Relaxed structures: Pm-3m HoHg(110) on R-3c Al2O3(01-12)

4 cells of HoHg(110) on 3 of Al2O3(01-12), with [1-10] along [01-1-1]; the film is strained by −1.2% and −2.7% in the plane and +1.9% along its normal. The learned potential PET-MAD placed the film on the substrate, for up to three pairs of terminations. DFT then relaxed up to 6 Å on each side of the interface, with the rest of the substrate held and the rest of the film rigid, and the same atoms of each slab alone.

The interface (60 Al, 20 Hg, 20 Ho and 90 O atoms), relaxed in r2SCAN+rVV10:
190
Lattice="0 5.1145 0 -14.2472 0 0 0 0 43.2" pbc="T T F"
O -11.106 1.017 7.056
O -6.357 1.017 7.056
O -1.608 1.017 7.056
O -10.264 3.575 7.057
O -5.515 3.575 7.057
O -0.766 3.575 7.057
Al -9.633 0.123 7.465
Al -4.884 0.123 7.465
Al -0.135 0.123 7.465
Al -11.737 2.68 7.465
Al -6.988 2.68 7.465
Al -2.239 2.68 7.465
O -13.317 1.597 7.97
O -8.568 1.597 7.97
O -3.819 1.597 7.97
O -12.803 4.154 7.971
O -8.053 4.154 7.971
O -3.304 4.154 7.971
Al -11.89 0.474 8.745
Al -7.141 0.474 8.745
Al -2.392 0.474 8.745
Al -14.229 3.032 8.746
Al -9.48 3.032 8.746
Al -4.731 3.032 8.746
O -11.137 2.291 9.195
O -6.388 2.291 9.195
O -1.639 2.291 9.195
O -10.233 4.849 9.196
O -5.484 4.849 9.196
O -0.735 4.849 9.196
O -12.609 0.562 10.472
O -7.86 0.562 10.472
O -3.111 0.562 10.472
O -13.511 3.118 10.472
O -8.762 3.118 10.472
O -4.013 3.118 10.472
Al -11.872 2.348 10.858
Al -7.122 2.348 10.858
Al -2.373 2.348 10.858
Al -9.499 4.905 10.859
Al -4.75 4.905 10.859
Al -0.001 4.905 10.859
O -10.418 1.233 11.565
O -5.669 1.233 11.565
O -0.92 1.233 11.565
O -10.953 3.791 11.565
O -6.203 3.791 11.565
O -1.454 3.791 11.565
Al -11.873 0.119 12.273
Al -7.124 0.119 12.273
Al -2.374 0.119 12.273
Al -9.498 2.676 12.273
Al -4.749 2.676 12.273
Al 0 2.676 12.273
O -12.6 1.909 12.629
O -7.851 1.909 12.629
O -3.102 1.909 12.629
O -13.52 4.466 12.629
O -8.771 4.466 12.629
O -4.022 4.466 12.629
O -11.145 0.206 13.974
O -6.396 0.206 13.974
O -1.647 0.206 13.974
O -10.225 2.763 13.974
O -5.476 2.763 13.974
O -0.727 2.763 13.974
Al -11.873 1.996 14.329
Al -7.124 1.996 14.329
Al -2.374 1.996 14.329
Al -9.498 4.553 14.329
Al -4.749 4.553 14.329
Al 0 4.553 14.329
O -13.327 0.881 15.037
O -8.578 0.881 15.037
O -3.829 0.881 15.037
O -12.793 3.438 15.037
O -8.044 3.438 15.037
O -3.295 3.438 15.037
Al -9.498 2.323 15.745
Al -4.749 2.323 15.745
Al 0 2.323 15.745
Al -11.873 4.881 15.745
Al -7.124 4.881 15.745
Al -2.374 4.881 15.745
O -11.145 1.556 16.101
O -6.396 1.556 16.101
O -1.647 1.556 16.101
O -10.225 4.114 16.101
O -5.476 4.114 16.101
O -0.727 4.114 16.101
O -13.52 2.411 17.446
O -8.771 2.411 17.446
O -4.022 2.411 17.446
O -12.6 4.968 17.446
O -7.851 4.968 17.446
O -3.102 4.968 17.446
Al -11.873 1.643 17.801
Al -7.124 1.643 17.801
Al -2.374 1.643 17.801
Al -9.498 4.201 17.801
Al -4.749 4.201 17.801
Al 0 4.201 17.801
O -10.422 0.525 18.512
O -5.67 0.532 18.5
O -0.911 0.528 18.49
O -10.955 3.082 18.52
O -6.21 3.087 18.5
O -1.446 3.084 18.503
Al -9.5 1.959 19.232
Al -4.74 1.97 19.218
Al -0.003 1.964 19.235
Al -11.877 4.528 19.229
Al -7.126 4.531 19.2
Al -2.369 4.528 19.196
O -12.608 1.188 19.602
O -7.86 1.191 19.594
O -3.09 1.204 19.567
O -13.503 3.752 19.616
O -8.781 3.767 19.576
O -4.021 3.77 19.567
O -10.249 2.022 20.93
O -0.693 2.004 20.923
O -5.457 2.059 20.896
O -11.148 4.627 20.943
O -6.418 4.61 20.883
O -1.614 4.603 20.858
Al -11.904 1.259 21.313
Al -7.049 1.265 21.3
Al -2.345 1.269 21.273
Al -14.22 3.819 21.341
Al -9.491 3.881 21.256
Al -4.768 3.86 21.265
O -8.015 2.7 21.923
O -3.801 0.159 21.985
O -3.288 2.704 21.963
O -8.556 0.173 22.116
O -12.758 2.692 22.092
O -13.256 0.154 22.174
Al -2.342 4.141 22.528
Al -7.091 4.115 22.649
Al -9.492 1.743 22.668
Al -4.705 1.718 22.762
Al -11.78 4.116 22.755
Al -0.079 1.672 22.866
O -6.255 0.769 23.046
O -10.128 3.418 22.959
O -5.464 3.425 22.987
O -0.801 3.371 22.96
O -1.663 0.731 23.053
O -10.964 0.738 23.286
Ho -9.327 4.781 24.691
Ho -5.584 4.843 24.943
Ho -1.859 0.257 25.226
Ho -12.565 0.451 25.316
Hg -7.712 2.358 25.299
Hg -3.789 2.466 25.446
Hg -0.191 2.768 25.629
Hg -11.263 2.964 25.751
Hg -7.485 5.024 27.56
Hg -3.93 0.018 27.764
Ho -9.233 2.505 27.919
Ho -5.733 2.513 27.917
Hg -0.3 0.077 27.952
Ho -2.145 2.611 28.011
Hg -10.968 5.095 28.013
Ho -12.835 2.594 28.179
Ho -12.786 0 30.588
Ho -9.224 0 30.588
Ho -5.663 0 30.588
Ho -2.101 0 30.588
Hg -11.005 2.557 30.588
Hg -7.444 2.557 30.588
Hg -3.882 2.557 30.588
Hg -0.32 2.557 30.588
Ho -12.785 2.548 33.246
Ho -9.224 2.548 33.246
Ho -5.662 2.548 33.246
Ho -2.1 2.548 33.246
Hg -11.003 5.108 33.307
Hg -7.441 5.108 33.307
Hg -3.88 5.108 33.307
Hg -0.318 5.108 33.307
Hg -11.01 2.545 35.968
Hg -7.448 2.545 35.968
Hg -3.886 2.545 35.968
Hg -0.325 2.545 35.968
Ho -12.788 5.1 35.962
Ho -9.227 5.1 35.962
Ho -5.665 5.1 35.962
Ho -2.103 5.1 35.962

The strained slab of Pm-3m HoHg(110) alone (20 Hg and 20 Ho atoms), relaxed in r2SCAN+rVV10:
40
Lattice="0 5.1145 0 -14.2472 0 0 0 0 24" pbc="T T F"
Hg -10.982 2.491 6.805
Hg -7.42 2.491 6.806
Hg -3.858 2.491 6.806
Hg -0.297 2.491 6.806
Ho -12.762 5.048 6.767
Ho -9.201 5.048 6.767
Ho -5.639 5.048 6.767
Ho -2.077 5.048 6.767
Ho -12.764 2.492 9.402
Ho -9.202 2.492 9.402
Ho -5.64 2.492 9.402
Ho -2.078 2.492 9.402
Hg -10.982 5.048 9.374
Hg -7.421 5.048 9.374
Hg -3.859 5.048 9.374
Hg -0.297 5.048 9.374
Hg -10.982 2.495 12.005
Hg -7.421 2.495 12.005
Hg -3.859 2.495 12.005
Hg -0.297 2.495 12.005
Ho -12.763 5.053 12.005
Ho -9.201 5.053 12.005
Ho -5.64 5.053 12.005
Ho -2.078 5.053 12.005
Ho -12.762 2.487 14.663
Ho -9.201 2.487 14.663
Ho -5.639 2.487 14.663
Ho -2.077 2.487 14.663
Hg -10.98 5.046 14.724
Hg -7.418 5.046 14.724
Hg -3.857 5.046 14.724
Hg -0.295 5.046 14.724
Hg -10.987 2.483 17.386
Hg -7.425 2.483 17.386
Hg -3.864 2.483 17.386
Hg -0.302 2.483 17.386
Ho -12.765 5.039 17.38
Ho -9.204 5.039 17.38
Ho -5.642 5.039 17.38
Ho -2.08 5.039 17.38
